Relaxed structures: Im-3m Mo(110) on I4/mmm Na4OI2(001)

6 cells of Mo(110) on 2 of Na4OI2(001), with [1-10] along [010]; the film is strained by +3.3% and −2.6% in the plane and −0.2% along its normal. The learned potential PET-MAD placed the film on the substrate, for up to three pairs of terminations. DFT then relaxed up to 6 Å on each side of the interface, with the rest of the substrate held and the rest of the film rigid, and the same atoms of each slab alone.

The interface (I12Mo36Na24O6), relaxed in r2SCAN+rVV10:
78
Lattice="4.6013 0 0 0 9.2026 0 0 0 48" pbc="T T F"
I 2.298 2.3 6.926
I 2.298 6.901 6.926
Na 0.001 4.6 7.123
Na 0.001 9.201 7.123
Na 2.307 0.005 9.349
Na 2.307 4.606 9.349
O 0.004 0.003 9.358
Na 4.595 2.302 9.353
O 0.004 4.604 9.358
Na 4.595 6.904 9.353
Na 0 0 11.604
Na 0 4.601 11.604
I 2.301 2.301 11.751
I 2.301 6.902 11.751
I 0 0 14.821
I 0 4.601 14.821
Na 2.301 2.301 14.968
Na 2.301 6.902 14.968
Na 2.301 0 17.224
Na 0 2.301 17.224
O 2.301 2.301 17.224
Na 2.301 4.601 17.224
Na 0 6.902 17.224
O 2.301 6.902 17.224
Na 2.301 2.301 19.48
Na 2.301 6.902 19.48
I 0 0 19.627
I 0 4.601 19.627
I 2.301 2.301 22.697
I 2.301 6.902 22.697
Na 0 0 22.844
Na 0 4.601 22.844
O 0.023 0 25.09
Na 2.322 0 25.094
Na 4.6 2.3 25.091
Na 2.277 4.601 25.094
O 4.576 4.601 25.09
Na 4.601 6.902 25.091
Na 0.049 -0.001 27.35
Na 4.549 4.601 27.35
I 2.298 2.3 27.497
I 2.3 6.902 27.497
Mo 1.15 1.531 30.288
Mo 3.443 3.049 30.287
Mo 3.443 6.132 30.288
Mo 1.15 7.65 30.287
Mo 1.147 4.59 30.357
Mo 3.447 9.192 30.357
Mo 3.453 1.524 32.41
Mo 1.14 3.056 32.411
Mo 3.457 4.591 32.426
Mo 1.14 6.126 32.411
Mo 3.453 7.657 32.41
Mo 1.137 9.192 32.426
Mo 1.147 1.523 34.637
Mo 3.446 3.056 34.637
Mo 1.15 4.59 34.634
Mo 3.446 6.124 34.636
Mo 1.147 7.657 34.637
Mo 3.443 9.191 34.634
Mo 3.447 1.523 36.845
Mo 1.146 3.057 36.845
Mo 3.447 4.59 36.845
Mo 1.146 6.124 36.845
Mo 3.447 7.658 36.845
Mo 1.146 9.192 36.845
Mo 1.147 1.52 39.077
Mo 3.448 3.054 39.077
Mo 1.147 4.588 39.077
Mo 3.448 6.122 39.077
Mo 1.147 7.655 39.077
Mo 3.448 9.189 39.077
Mo 3.445 1.522 41.174
Mo 1.145 3.056 41.174
Mo 3.445 4.59 41.174
Mo 1.145 6.123 41.174
Mo 3.445 7.657 41.174
Mo 1.145 9.191 41.174

The strained slab of Im-3m Mo(110) alone (Mo36), relaxed in r2SCAN+rVV10:
36
Lattice="4.6013 0 0 0 9.2026 0 0 0 24" pbc="T T F"
Mo 1.143 1.525 6.575
Mo 3.444 3.059 6.575
Mo 1.143 4.593 6.575
Mo 3.444 6.126 6.575
Mo 1.143 7.66 6.575
Mo 3.444 9.194 6.575
Mo 3.445 1.525 8.666
Mo 1.144 3.059 8.666
Mo 3.445 4.593 8.666
Mo 1.144 6.127 8.666
Mo 3.445 7.66 8.666
Mo 1.144 9.194 8.666
Mo 1.143 1.525 10.888
Mo 3.444 3.059 10.888
Mo 1.143 4.593 10.888
Mo 3.444 6.127 10.888
Mo 1.143 7.66 10.888
Mo 3.444 9.194 10.888
Mo 3.444 1.526 13.097
Mo 1.144 3.059 13.097
Mo 3.444 4.593 13.097
Mo 1.144 6.127 13.097
Mo 3.444 7.661 13.097
Mo 1.144 9.194 13.097
Mo 1.145 1.523 15.329
Mo 3.445 3.057 15.329
Mo 1.145 4.591 15.329
Mo 3.445 6.124 15.329
Mo 1.145 7.658 15.329
Mo 3.445 9.192 15.329
Mo 3.443 1.525 17.426
Mo 1.142 3.058 17.426
Mo 3.443 4.592 17.426
Mo 1.142 6.126 17.426
Mo 3.443 7.66 17.426
Mo 1.142 9.194 17.426
